Relaxed structures: Cu(001) on ZrO2(−111) (baddeleyite structure)

The metal film is strained to fit the substrate, and the learned potential PET-MAD placed it. DFT then relaxed the substrate's upper half and the film's two nearest planes, with the rest of the film rigid.

The substrate's slab alone (48 O and 24 Zr atoms), relaxed in r2SCAN+rVV10:
72
Lattice="3.2547 6.5657 0 -10.2545 6.5657 0 0 0 26.8332" pbc="T T F"
O -8.527 8.138 5.5
O -1.772 8.137 5.5
O -2.052 2.448 5.938
O -5.552 9.013 5.938
O -3.531 5.801 6.017
O -7.031 12.367 6.017
Zr -0.043 1.498 6.373
O 0.113 3.634 6.358
Zr -3.543 8.064 6.373
O -3.386 10.199 6.358
Zr -1.899 4.407 6.643
Zr -5.399 10.973 6.643
O -7.284 6 6.698
O -0.53 6 6.698
Zr -5.319 5.115 6.913
Zr 1.436 5.115 6.913
Zr -7.156 8.067 6.938
Zr -0.401 8.067 6.938
O -3.859 3.671 7.44
O -7.359 10.236 7.44
O -5.155 7.091 7.634
O 1.6 7.091 7.634
O -9.124 8.016 7.989
O -2.369 8.015 7.989
O -1.653 4.09 8.623
O -5.153 10.656 8.623
O -5.605 4.805 9.001
O 1.15 4.805 9.001
O -6.884 8.273 9.226
O -0.13 8.273 9.226
Zr -3.63 3.917 9.546
Zr -7.13 10.483 9.546
O -3.412 5.962 9.634
O -6.912 12.528 9.634
Zr -5.38 6.855 9.808
Zr 1.375 6.855 9.808
Zr -8.865 7.52 9.969
Zr -2.111 7.52 9.969
O -0.581 1.872 10.137
O -4.081 8.438 10.137
Zr -0.378 3.922 10.245
Zr -3.878 10.488 10.245
O -7.337 6.104 10.552
O -0.582 6.104 10.552
O -8.641 9.578 10.78
O -1.886 9.578 10.78
O -2.342 3.739 11.163
O -5.842 10.305 11.163
O -5.114 6.373 11.793
O 1.641 6.373 11.793
O -9.08 7.288 12.14
O -2.325 7.287 12.14
O -0.132 4.152 12.352
O -3.632 10.717 12.352
Zr 1.335 2.703 12.861
Zr -7.078 6.318 12.851
Zr -0.324 6.318 12.851
Zr -2.165 9.269 12.861
Zr -2.088 3.414 13.143
O -6.956 8.385 13.087
O -0.201 8.385 13.087
Zr -5.588 9.98 13.143
O -4.1 4.186 13.422
Zr -3.937 6.323 13.407
Zr 2.817 6.323 13.407
O -7.6 10.751 13.422
O -0.451 2.013 13.759
O -3.951 8.579 13.759
O -1.935 5.374 13.851
O -5.435 11.94 13.851
O -5.71 6.25 14.286
O 1.045 6.25 14.286

The strained film alone (56 Cu atoms), relaxed in r2SCAN+rVV10:
56
Lattice="3.2547 6.5657 0 -10.2545 6.5657 0 0 0 26.8332" pbc="T T F"
Cu -0.572 0.913 16.423
Cu -1.339 3.258 16.423
Cu 1.056 4.196 16.423
Cu -4.501 4.665 16.423
Cu -2.107 5.603 16.423
Cu -7.664 6.072 16.423
Cu 0.288 6.541 16.423
Cu -5.269 7.01 16.423
Cu -2.874 7.948 16.423
Cu -8.431 8.417 16.423
Cu -0.479 8.886 16.423
Cu -6.036 9.355 16.423
Cu -3.642 10.293 16.423
Cu -6.804 11.7 16.423
Cu -2.152 1.617 18.169
Cu 0.243 2.555 18.169
Cu -2.919 3.962 18.169
Cu -0.524 4.9 18.169
Cu -6.081 5.369 18.169
Cu 1.87 5.838 18.169
Cu -3.687 6.307 18.169
Cu -9.244 6.776 18.169
Cu -1.292 7.245 18.169
Cu -6.849 7.714 18.169
Cu -4.454 8.652 18.169
Cu -2.059 9.59 18.169
Cu -7.616 10.059 18.169
Cu -5.222 10.997 18.169
Cu -0.57 0.914 19.991
Cu -1.338 3.259 19.991
Cu 1.057 4.197 19.991
Cu -4.5 4.666 19.991
Cu -2.105 5.604 19.991
Cu -7.662 6.073 19.991
Cu 0.29 6.542 19.991
Cu -5.268 7.011 19.991
Cu -2.873 7.949 19.991
Cu -8.43 8.418 19.991
Cu -0.478 8.887 19.991
Cu -6.035 9.356 19.991
Cu -3.64 10.294 19.991
Cu -6.803 11.701 19.991
Cu -2.151 1.618 21.771
Cu 0.243 2.556 21.771
Cu -2.919 3.963 21.771
Cu -0.524 4.901 21.771
Cu -6.081 5.37 21.771
Cu 1.871 5.839 21.771
Cu -3.686 6.307 21.771
Cu -9.244 6.776 21.771
Cu -1.292 7.245 21.771
Cu -6.849 7.714 21.771
Cu -4.454 8.652 21.771
Cu -2.059 9.59 21.771
Cu -7.616 10.059 21.771
Cu -5.221 10.997 21.771
